Relaxed structures from a DFT study of NH3 adsorbed on Ge(110), with one H on each top Ge atom

They can include metastable forms and reference structures, such as a clean host or a free molecule. Learned potentials proposed many of the starting structures, and made any amorphous part.

A slab (Ge60H27N), relaxed in r2SCAN+rVV10 with the first 24 atoms held:
88
Lattice="11.9997 0 0 0 11.3135 0 0 0 27" pbc="T T F"
H 2 0.518 5
H 6 0.518 5
H 10 0.518 5
H 0 3.724 5
H 4 3.724 5
H 8 3.724 5
H 2 6.175 5
H 6 6.175 5
H 10 6.175 5
H 0 9.381 5
H 4 9.381 5
H 8 9.381 5
Ge 2 1.414 6.253
Ge 6 1.414 6.253
Ge 10 1.414 6.253
Ge 0 2.828 6.253
Ge 4 2.828 6.253
Ge 8 2.828 6.253
Ge 2 7.071 6.253
Ge 6 7.071 6.253
Ge 10 7.071 6.253
Ge 0 8.485 6.253
Ge 4 8.485 6.253
Ge 8 8.485 6.253
Ge 2 -0.001 8.233
Ge 5.999 0 8.234
Ge 10.001 0 8.234
Ge 0.001 4.243 8.233
Ge 3.999 4.243 8.233
Ge 8 4.243 8.232
Ge 2 5.656 8.234
Ge 6 5.655 8.232
Ge 10 5.655 8.232
Ge 0 9.9 8.231
Ge 4 9.9 8.231
Ge 8 9.901 8.233
Ge 2 1.413 10.226
Ge 5.997 1.415 10.226
Ge 10.003 1.415 10.226
Ge 0.003 2.833 10.229
Ge 3.997 2.833 10.229
Ge 8 2.827 10.224
Ge 2 7.068 10.227
Ge 6 7.069 10.224
Ge 10 7.069 10.224
Ge 0.001 8.483 10.22
Ge 3.999 8.483 10.22
Ge 8 8.484 10.224
Ge 8 4.242 12.215
Ge 0.011 4.253 12.22
Ge 3.989 4.253 12.22
Ge 2 5.689 12.245
Ge 5.999 5.653 12.216
Ge 10.001 5.653 12.216
Ge -0.001 9.89 12.215
Ge 4.001 9.89 12.215
Ge 8 9.9 12.216
Ge 2 11.304 12.215
Ge 5.997 11.309 12.216
Ge 10.003 11.309 12.216
Ge 2 1.427 14.182
Ge 5.999 1.428 14.186
Ge 10.001 1.428 14.186
Ge 0.001 2.814 14.187
Ge 4 2.814 14.187
Ge 8 2.811 14.186
Ge 2 7.106 14.245
Ge 6.001 7.084 14.185
Ge 9.999 7.084 14.185
Ge 4.008 8.476 14.199
Ge 8 8.467 14.186
Ge 11.992 8.475 14.199
H 2 0.532 15.442
H 5.998 0.536 15.443
H 10.002 0.536 15.443
H 0.004 3.701 15.448
H 3.996 3.701 15.448
H 8 3.705 15.442
H 6.006 6.188 15.44
H 9.995 6.188 15.44
H 4.073 9.409 15.421
H 8 9.362 15.441
H 11.927 9.409 15.422
H 2 6.161 15.455
H 2 9.662 16.992
N 2.001 8.688 17.272
H 1.187 8.556 17.861
H 2.814 8.557 17.862

A slab (Ge60H27N), relaxed in r2SCAN+rVV10 with the first 24 atoms held:
88
Lattice="11.9997 0 0 0 11.3135 0 0 0 27" pbc="T T F"
H 2 0.518 5
H 6 0.518 5
H 10 0.518 5
H 0 3.724 5
H 4 3.724 5
H 8 3.724 5
H 2 6.175 5
H 6 6.175 5
H 10 6.175 5
H 0 9.381 5
H 4 9.381 5
H 8 9.381 5
Ge 2 1.414 6.253
Ge 6 1.414 6.253
Ge 10 1.414 6.253
Ge 0 2.828 6.253
Ge 4 2.828 6.253
Ge 8 2.828 6.253
Ge 2 7.071 6.253
Ge 6 7.071 6.253
Ge 10 7.071 6.253
Ge 0 8.485 6.253
Ge 4 8.485 6.253
Ge 8 8.485 6.253
Ge 2 -0.001 8.233
Ge 5.999 0 8.234
Ge 10.001 0 8.234
Ge 0.001 4.243 8.233
Ge 3.999 4.243 8.233
Ge 8 4.243 8.232
Ge 2 5.656 8.234
Ge 6 5.655 8.232
Ge 10 5.655 8.232
Ge 0 9.9 8.231
Ge 4 9.901 8.231
Ge 8 9.901 8.233
Ge 2 1.413 10.226
Ge 5.997 1.416 10.226
Ge 10.003 1.416 10.226
Ge 0.004 2.833 10.229
Ge 3.997 2.833 10.229
Ge 8 2.827 10.224
Ge 2 7.068 10.228
Ge 6 7.069 10.224
Ge 10.001 7.069 10.224
Ge 0.002 8.483 10.22
Ge 3.999 8.483 10.219
Ge 8 8.485 10.224
Ge 8 4.242 12.215
Ge 0.012 4.253 12.221
Ge 3.989 4.253 12.221
Ge 2.001 5.689 12.246
Ge 5.999 5.653 12.216
Ge 10.001 5.653 12.216
Ge 0 9.891 12.215
Ge 4.001 9.891 12.214
Ge 8 9.9 12.216
Ge 2.001 11.304 12.214
Ge 5.998 11.31 12.215
Ge 10.003 11.31 12.215
Ge 2 1.427 14.182
Ge 5.999 1.428 14.186
Ge 10.002 1.428 14.186
Ge 0.001 2.814 14.187
Ge 4 2.814 14.187
Ge 8 2.811 14.186
Ge 2.001 7.108 14.246
Ge 6.002 7.084 14.185
Ge 9.999 7.084 14.185
Ge 4.01 8.477 14.198
Ge 8.001 8.467 14.186
Ge 11.992 8.476 14.198
H 2 0.532 15.441
H 5.998 0.536 15.443
H 10.002 0.536 15.443
H 0.004 3.701 15.448
H 3.996 3.701 15.448
H 8 3.705 15.442
H 6.006 6.189 15.44
H 9.995 6.189 15.44
H 4.077 9.411 15.42
H 8.001 9.362 15.441
H 11.926 9.409 15.421
H 2.001 6.165 15.457
H 1.998 9.686 16.976
N 2.014 8.715 17.27
H 2.839 8.601 17.847
H 1.212 8.583 17.875

A slab (Ge60H27N), relaxed in r2SCAN+rVV10 with the first 24 atoms held:
88
Lattice="11.9997 0 0 0 11.3135 0 0 0 27" pbc="T T F"
H 2 0.518 5
H 6 0.518 5
H 10 0.518 5
H 0 3.724 5
H 4 3.724 5
H 8 3.724 5
H 2 6.175 5
H 6 6.175 5
H 10 6.175 5
H 0 9.381 5
H 4 9.381 5
H 8 9.381 5
Ge 2 1.414 6.253
Ge 6 1.414 6.253
Ge 10 1.414 6.253
Ge 0 2.828 6.253
Ge 4 2.828 6.253
Ge 8 2.828 6.253
Ge 2 7.071 6.253
Ge 6 7.071 6.253
Ge 10 7.071 6.253
Ge 0 8.485 6.253
Ge 4 8.485 6.253
Ge 8 8.485 6.253
Ge 1.999 0 8.233
Ge 6.001 0 8.233
Ge 10 -0.001 8.233
Ge -0.001 4.243 8.233
Ge 4 4.242 8.232
Ge 8.001 4.243 8.233
Ge 2 5.655 8.232
Ge 6 5.655 8.232
Ge 10 5.656 8.234
Ge 0 9.9 8.231
Ge 4 9.901 8.233
Ge 8 9.9 8.231
Ge 1.997 1.415 10.226
Ge 6.003 1.415 10.226
Ge 10 1.412 10.226
Ge 4 2.827 10.224
Ge 8.003 2.833 10.229
Ge 11.997 2.833 10.229
Ge 2 7.069 10.224
Ge 6 7.069 10.224
Ge 10 7.067 10.227
Ge -0.001 8.483 10.22
Ge 4 8.484 10.224
Ge 8.001 8.483 10.22
Ge 4 4.241 12.215
Ge 8.011 4.253 12.22
Ge 11.989 4.253 12.22
Ge 1.999 5.652 12.216
Ge 6.001 5.652 12.216
Ge 10 5.688 12.245
Ge 0.001 9.89 12.215
Ge 4 9.899 12.216
Ge 7.999 9.89 12.215
Ge 1.997 11.309 12.215
Ge 6.003 11.309 12.216
Ge 10 11.303 12.215
Ge 1.999 1.428 14.186
Ge 6.001 1.428 14.186
Ge 10 1.426 14.183
Ge 0 2.813 14.187
Ge 4 2.81 14.186
Ge 8.001 2.813 14.187
Ge 2.002 7.083 14.185
Ge 5.999 7.083 14.185
Ge 10 7.106 14.245
Ge 0.009 8.475 14.198
Ge 4 8.467 14.186
Ge 7.991 8.475 14.198
H 1.998 0.535 15.443
H 6.002 0.535 15.443
H 10 0.531 15.442
H 4 3.705 15.441
H 8.004 3.7 15.448
H 11.996 3.7 15.448
H 2.006 6.188 15.44
H 5.995 6.188 15.44
H 0.074 9.408 15.421
H 4 9.361 15.441
H 7.926 9.408 15.421
H 10 6.161 15.455
H 10 9.667 16.987
N 10.003 8.693 17.267
H 9.194 8.56 17.862
H 10.821 8.562 17.851
